Relaxed point defects in Ca3Zn4Si4 (Immm)

Each is one defect in a periodic cell, named by the atoms that it adds and removes. Nearby atoms may have rearranged, and its site needn't be the most stable one. Unless it was free, the lattice is the bulk crystal's, which may come from another functional.

One Zn vacancy (Ca15Si20Zn19), relaxed in r2SCAN:
54
Lattice="8.2972 -4.2063 0 -4.1486 -8.4127 0 2.0743 6.3095 -12.2874" pbc="T T T"
Ca -2.073 -2.107 -12.272
Ca 2.078 -2.11 -12.282
Si 4.152 -4.217 -11.11
Si -0.001 -0.006 -11.112
Si 4.146 0.001 -11.107
Si 8.298 0.01 -11.121
Si 4.151 4.214 -11.104
Zn 2.069 -0.025 -9.951
Zn 6.227 0.03 -9.956
Zn 2.078 -4.21 -9.942
Zn 6.225 -4.157 -9.938
Zn 2.073 4.157 -9.938
Ca 4.16 -2.095 -8.669
Ca 8.297 -2.103 -8.678
Ca 4.136 2.096 -8.666
Ca 4.183 -6.299 -8.594
Ca -0.033 -2.115 -8.592
Si -2.077 -4.261 -7.57
Si 2.077 -4.206 -7.559
Si 6.226 -4.152 -7.57
Si 2.067 -0.036 -7.567
Si 6.231 0.038 -7.57
Zn 4.192 -8.368 -6.153
Zn -0.047 -4.171 -6.155
Zn 4.199 -4.243 -6.154
Zn -0.044 -0.046 -6.152
Zn 4.15 -0.002 -6.153
Zn 2.051 -6.289 -6.117
Zn 2.098 -2.124 -6.116
Zn 6.244 -2.059 -6.146
Zn 2.053 2.06 -6.145
Si -0.026 -6.312 -4.713
Si 4.157 -6.304 -4.745
Si -0.009 -2.11 -4.744
Si 4.175 -2.103 -4.712
Si 8.297 -2.104 -4.714
Ca -2.081 -4.173 -3.681
Ca 6.229 -4.239 -3.683
Ca 2.079 -8.395 -3.612
Ca 2.075 -4.206 -3.62
Ca 2.073 -0.02 -3.614
Zn 4.139 -6.294 -2.354
Zn 0.011 -2.11 -2.351
Zn 4.149 -10.519 -2.335
Zn -0.005 -6.315 -2.331
Zn 4.155 -2.109 -2.33
Si 2.078 -10.521 -1.172
Si -2.077 -6.324 -1.175
Si 2.072 -6.304 -1.169
Si 6.224 -6.301 -1.188
Si 2.075 -2.106 -1.165
Ca 4.153 -8.404 -0.004
Ca -0.008 -4.209 0
Ca 4.15 -4.203 0

One Ca vacancy (Ca14Si20Zn20), relaxed in r2SCAN:
54
Lattice="8.2972 -4.2063 0 -4.1486 -8.4127 0 2.0743 6.3095 -12.2874" pbc="T T T"
Ca 2.063 -2.107 -12.285
Ca 6.224 -2.102 -12.283
Si 4.148 -4.206 -11.105
Si 0.001 0.003 -11.126
Si 4.141 -0.003 -11.103
Si 8.307 0.009 -11.104
Si 4.149 4.203 -11.126
Zn 6.242 -4.201 -9.95
Zn 6.223 0.002 -9.959
Zn 2.055 -4.21 -9.949
Zn 2.051 -0.014 -9.946
Zn 2.098 4.222 -9.946
Ca 4.158 -6.305 -8.666
Ca 4.139 -2.107 -8.665
Ca 8.297 -2.126 -8.671
Ca 4.148 2.128 -8.669
Si -2.07 -4.203 -7.572
Si 2.068 -4.21 -7.572
Si 6.231 -4.201 -7.575
Si 2.069 0 -7.573
Si 6.224 0.001 -7.58
Zn 4.151 -8.432 -6.158
Zn 6.271 -6.303 -6.188
Zn -0.002 -4.157 -6.19
Zn 4.151 -4.207 -6.16
Zn 2.025 -2.105 -6.187
Zn 0.001 -0.049 -6.192
Zn 4.146 0.017 -6.16
Zn 2.09 -6.304 -6.138
Zn 6.209 -2.109 -6.139
Zn 2.073 2.104 -6.146
Si 0.007 -6.296 -4.709
Si 4.169 -6.318 -4.71
Si -0.001 -2.102 -4.7
Si 4.129 -2.095 -4.714
Si 8.288 -2.121 -4.708
Ca 2.074 -8.412 -3.615
Ca -2.071 -4.206 -3.631
Ca 2.079 -4.206 -3.63
Ca 6.221 -4.211 -3.623
Ca 2.071 0.004 -3.627
Zn 4.145 -10.5 -2.331
Zn 0.003 -6.31 -2.331
Zn 4.149 -6.315 -2.327
Zn 0 -2.106 -2.326
Zn 4.151 -2.112 -2.333
Si 2.072 -10.514 -1.171
Si -2.074 -6.285 -1.175
Si 2.074 -6.323 -1.168
Si 6.223 -6.298 -1.169
Si 2.074 -2.131 -1.174
Ca -4.137 -8.407 0.001
Ca 0 -4.207 -0.002
Ca 4.149 -4.207 -0.001

One Si vacancy (Ca15Si19Zn20), relaxed in r2SCAN:
54
Lattice="8.2972 -4.2063 0 -4.1486 -8.4127 0 2.0743 6.3095 -12.2874" pbc="T T T"
Ca 6.229 -2.108 -12.28
Ca 2.075 2.092 -12.279
Si 4.148 -4.205 -11.098
Si 0.001 -0.01 -11.109
Si 4.146 -0.014 -11.106
Si 8.313 0.005 -11.134
Si 4.136 4.213 -11.141
Zn 2.06 -4.196 -9.966
Zn 6.23 -4.23 -9.954
Zn 2.068 -0.019 -9.952
Zn 6.23 0.014 -9.986
Zn 2.083 4.228 -9.965
Ca 4.14 -6.305 -8.696
Ca -0.002 -2.102 -8.68
Ca 4.158 -2.107 -8.691
Ca 8.304 -2.095 -8.703
Ca 4.144 2.093 -8.705
Si -2.061 -4.185 -7.557
Si 2.052 -4.187 -7.556
Si 6.228 0.002 -7.596
Si 6.241 -4.224 -7.549
Si 2.061 -0.021 -7.546
Zn 4.139 -8.424 -6.174
Zn 4.149 -4.207 -6.17
Zn 4.16 0.014 -6.175
Zn 2.099 -6.321 -6.146
Zn 6.339 -6.311 -6.092
Zn -0.001 -4.138 -6.147
Zn 1.952 -2.105 -6.09
Zn 6.201 -2.093 -6.146
Zn 0 -0.062 -6.148
Zn 2.074 2.105 -6.138
Si 4.239 -6.334 -4.72
Si 0.026 -6.228 -4.717
Si 8.272 -2.181 -4.714
Si 4.058 -2.08 -4.723
Ca 2.074 -8.415 -3.603
Ca -2.103 -4.248 -3.592
Ca 2.117 -4.232 -3.593
Ca 6.185 -4.182 -3.595
Ca 2.1 0.041 -3.595
Zn 4.145 -10.533 -2.318
Zn 0.003 -6.296 -2.321
Zn 4.131 -6.331 -2.328
Zn 0 -2.087 -2.321
Zn 4.167 -2.085 -2.333
Si 2.076 -10.51 -1.163
Si -2.073 -6.309 -1.172
Si 2.069 -6.317 -1.168
Si 6.212 -6.313 -1.216
Si 2.087 -2.109 -1.22
Ca 4.149 -12.606 -0.009
Ca -0.003 -8.415 -0.004
Ca 4.145 -4.205 -0.008
